Relaxed structures from a DFT study of these cases:
- P in place of one Si atom in the top plane of the Si-terminated IrSi(011) surface; axes b < a < c
- P in place of one Si atom 1.5 Å below the Si-terminated IrSi(011) surface; axes b < a < c
- P in place of one Si atom 2.7 Å below the Si-terminated IrSi(011) surface; axes b < a < c
- P in place of one Si atom 4.5 Å below the Si-terminated IrSi(011) surface; axes b < a < c

They can include metastable forms, forms that only their symmetry keeps from distorting, and reference structures, such as a clean host or a free molecule. Many lattices were held, and may come from another functional. Learned potentials proposed many of the starting structures, and made any amorphous part.

A slab (32 Ir, 1 P and 31 Si atoms), relaxed in rev-vdW-DF2 with the first 20 atoms held:
64
Lattice="9.0045 0 0 -2.1388 8.7468 0 0 0 24.1" pbc="T T F"
Si 1.628 0.965 5.5
Si 7.384 2.563 5.5
Si 5.061 5.339 5.5
Si 1.812 6.936 5.5
Ir 3.87 0.513 6.288
Ir 8.356 0.492 6.288
Ir 2.784 4.865 6.288
Ir 7.303 4.887 6.288
Ir 0.675 2.987 6.55
Ir 5.194 3.008 6.55
Ir -0.377 7.381 6.55
Ir 4.108 7.36 6.55
Si 6.166 0.937 7.338
Si 2.918 2.535 7.338
Si 0.594 5.311 7.338
Si 6.351 6.908 7.338
Si 2.835 0.018 8.418
Si 8.591 1.615 8.418
Si 6.268 4.391 8.418
Si 3.02 5.989 8.418
Ir -0.484 3.932 9.233
Ir 4.002 3.91 9.242
Ir -1.57 8.279 9.231
Ir 2.95 8.305 9.24
Ir 0.837 6.433 9.449
Ir 1.887 2.032 9.453
Ir 6.41 2.059 9.464
Ir 5.321 6.399 9.455
Si 1.807 4.355 10.241
Si -1.433 5.959 10.245
Si 5.24 8.716 10.238
Si 4.134 1.587 10.259
Si 0.78 0.69 11.339
Si 7.448 3.458 11.344
Si 1.878 7.826 11.344
Si 4.217 5.049 11.354
Ir 0.681 3.01 12.102
Ir -0.396 7.373 12.114
Ir 4.111 7.374 12.121
Ir 5.185 2.99 12.158
Ir 7.587 1.118 12.319
Ir 2.01 5.492 12.337
Ir 6.513 5.488 12.34
Ir 3.074 1.109 12.36
Si 5.326 0.653 13.177
Si 2.978 3.423 13.193
Si -0.247 5.044 13.188
Si 6.413 7.795 13.186
Si -0.214 2.377 14.277
Si 5.595 4.055 14.333
Si 3.211 6.722 14.308
Si 0.023 8.394 14.309
Ir 6.516 1.878 15.017
Ir 2.066 1.999 15.076
Ir 0.959 6.218 15.085
Ir 5.527 6.351 15.072
Ir 4.381 0.036 15.257
Ir 8.95 0.115 15.261
Ir 7.849 4.403 15.274
Ir 3.355 4.469 15.279
Si 4.347 2.386 15.836
Si -1.236 6.772 15.842
Si 4.506 8.353 15.834
P 1.073 3.954 15.964

A slab (32 Ir, 1 P and 31 Si atoms), relaxed in rev-vdW-DF2 with the first 20 atoms held:
64
Lattice="9.0045 0 0 -2.1388 8.7468 0 0 0 24.1" pbc="T T F"
Si 1.628 0.965 5.5
Si 7.384 2.563 5.5
Si 5.061 5.339 5.5
Si 1.812 6.936 5.5
Ir 3.87 0.513 6.288
Ir 8.356 0.492 6.288
Ir 2.784 4.865 6.288
Ir 7.303 4.887 6.288
Ir 0.675 2.987 6.55
Ir 5.194 3.008 6.55
Ir -0.377 7.381 6.55
Ir 4.108 7.36 6.55
Si 6.166 0.937 7.338
Si 2.918 2.535 7.338
Si 0.594 5.311 7.338
Si 6.351 6.908 7.338
Si 2.835 0.018 8.418
Si 8.591 1.615 8.418
Si 6.268 4.391 8.418
Si 3.02 5.989 8.418
Ir -0.485 3.932 9.227
Ir 4.001 3.909 9.231
Ir -1.577 8.288 9.21
Ir 2.945 8.301 9.227
Ir 1.881 2.028 9.446
Ir 6.411 2.054 9.453
Ir 0.838 6.431 9.476
Ir 5.322 6.403 9.458
Si 4.134 1.58 10.259
Si 1.809 4.341 10.258
Si -1.424 5.97 10.271
Si 5.242 8.721 10.255
Si 0.827 0.626 11.342
Si 7.506 3.423 11.346
Si 4.252 5.028 11.35
Si 1.938 7.795 11.353
Ir 0.737 2.95 12.148
Ir 5.232 2.977 12.137
Ir 4.17 7.329 12.165
Ir -0.322 7.368 12.24
Ir 3.154 1.079 12.364
Ir 7.629 1.08 12.361
Ir 2.047 5.459 12.362
Ir 6.582 5.452 12.362
Si 5.372 0.631 13.199
Si 3.03 3.39 13.177
Si -0.212 4.98 13.203
Si 6.436 7.752 13.187
Si -0.231 2.337 14.323
Si 5.593 3.999 14.323
Si 3.202 6.703 14.332
P 0.022 8.376 14.387
Ir 2.092 1.936 15.027
Ir 5.52 6.323 15.034
Ir 6.519 1.838 15.077
Ir 0.928 6.236 15.072
Ir 4.373 0.019 15.266
Ir 8.963 0.066 15.265
Ir 3.36 4.442 15.269
Ir 7.819 4.38 15.281
Si 1.072 3.94 15.848
Si 4.341 2.376 15.862
Si -1.26 6.715 15.924
Si 4.506 8.312 15.858

A slab (32 Ir, 1 P and 31 Si atoms), relaxed in rev-vdW-DF2 with the first 20 atoms held:
64
Lattice="9.0045 0 0 -2.1388 8.7468 0 0 0 24.1" pbc="T T F"
Si 1.628 0.965 5.5
Si 7.384 2.563 5.5
Si 5.061 5.339 5.5
Si 1.812 6.936 5.5
Ir 3.87 0.513 6.288
Ir 8.356 0.492 6.288
Ir 2.784 4.865 6.288
Ir 7.303 4.887 6.288
Ir 0.675 2.987 6.55
Ir 5.194 3.008 6.55
Ir -0.377 7.381 6.55
Ir 4.108 7.36 6.55
Si 6.166 0.937 7.338
Si 2.918 2.535 7.338
Si 0.594 5.311 7.338
Si 6.351 6.908 7.338
Si 2.835 0.018 8.418
Si 8.591 1.615 8.418
Si 6.268 4.391 8.418
Si 3.02 5.989 8.418
Ir -0.5 3.933 9.215
Ir 4.002 3.913 9.224
Ir -1.568 8.293 9.224
Ir 2.938 8.304 9.211
Ir 5.313 6.42 9.449
Ir 1.878 2.043 9.461
Ir 6.417 2.05 9.458
Ir 0.836 6.428 9.45
Si 4.147 1.574 10.245
Si 1.803 4.361 10.276
Si -1.431 5.956 10.27
Si 5.243 8.726 10.284
Si 4.329 5.02 11.327
Si 0.863 0.604 11.362
Si 7.58 3.389 11.37
Si 2.004 7.756 11.363
Ir 5.265 2.953 12.176
Ir -0.266 7.306 12.194
Ir 4.224 7.293 12.219
Ir 0.811 2.897 12.26
Ir 3.2 1.05 12.364
Ir 7.669 1.056 12.4
Ir 2.134 5.376 12.417
Ir 6.636 5.421 12.391
Si 5.409 0.594 13.24
P 3.095 3.338 13.155
Si -0.163 4.969 13.24
Si 6.527 7.742 13.21
Si -0.224 2.327 14.393
Si 5.674 3.998 14.353
Si 3.242 6.737 14.376
Si 0.065 8.373 14.358
Ir 2.126 1.972 14.949
Ir 5.562 6.33 15.037
Ir 6.542 1.84 15.115
Ir 0.983 6.216 15.084
Ir 3.42 4.435 15.177
Ir 4.417 0.015 15.328
Ir -0.017 0.071 15.297
Ir 7.864 4.381 15.336
Si 4.359 2.375 15.895
Si 1.13 3.937 15.88
Si -1.196 6.737 15.889
Si 4.55 8.309 15.906

A slab (32 Ir, 1 P and 31 Si atoms), relaxed in rev-vdW-DF2 with the first 20 atoms held:
64
Lattice="9.0045 0 0 -2.1388 8.7468 0 0 0 24.1" pbc="T T F"
Si 1.628 0.965 5.5
Si 7.384 2.563 5.5
Si 5.061 5.339 5.5
Si 1.812 6.936 5.5
Ir 3.87 0.513 6.288
Ir 8.356 0.492 6.288
Ir 2.784 4.865 6.288
Ir 7.303 4.887 6.288
Ir 0.675 2.987 6.55
Ir 5.194 3.008 6.55
Ir -0.377 7.381 6.55
Ir 4.108 7.36 6.55
Si 6.166 0.937 7.338
Si 2.918 2.535 7.338
Si 0.594 5.311 7.338
Si 6.351 6.908 7.338
Si 2.835 0.018 8.418
Si 8.591 1.615 8.418
Si 6.268 4.391 8.418
Si 3.02 5.989 8.418
Ir -0.481 3.926 9.224
Ir 3.998 3.928 9.213
Ir 2.949 8.299 9.222
Ir -1.569 8.322 9.259
Ir 0.821 6.442 9.448
Ir 1.914 2.028 9.472
Ir 6.404 2.068 9.451
Ir 5.339 6.404 9.451
Si 4.156 1.585 10.274
Si 1.814 4.356 10.26
Si -1.435 5.944 10.275
Si 5.209 8.714 10.253
P 0.859 0.59 11.369
Si 7.535 3.395 11.356
Si 4.292 4.952 11.364
Si 1.958 7.753 11.352
Ir 4.186 7.287 12.148
Ir 0.757 2.903 12.154
Ir 5.295 2.9 12.221
Ir -0.305 7.317 12.203
Ir 7.706 1.004 12.363
Ir 3.149 1.052 12.369
Ir 2.091 5.393 12.379
Ir 6.592 5.42 12.389
Si 5.399 0.567 13.185
Si 3.068 3.354 13.233
Si -0.174 4.955 13.199
Si 6.467 7.698 13.263
Si 3.282 6.682 14.343
Si -0.15 2.321 14.352
Si 5.65 4.005 14.373
Si 0.077 8.364 14.378
Ir 6.571 1.83 15.003
Ir 1.005 6.205 15.047
Ir 2.156 1.929 15.094
Ir 5.586 6.302 15.123
Ir -0.001 0.067 15.313
Ir 3.434 4.433 15.319
Ir 7.891 4.366 15.29
Ir 2.319 8.738 15.281
Si 4.409 2.339 15.875
Si 1.136 3.931 15.886
Si -1.166 6.718 15.892
Si 4.565 8.313 15.881
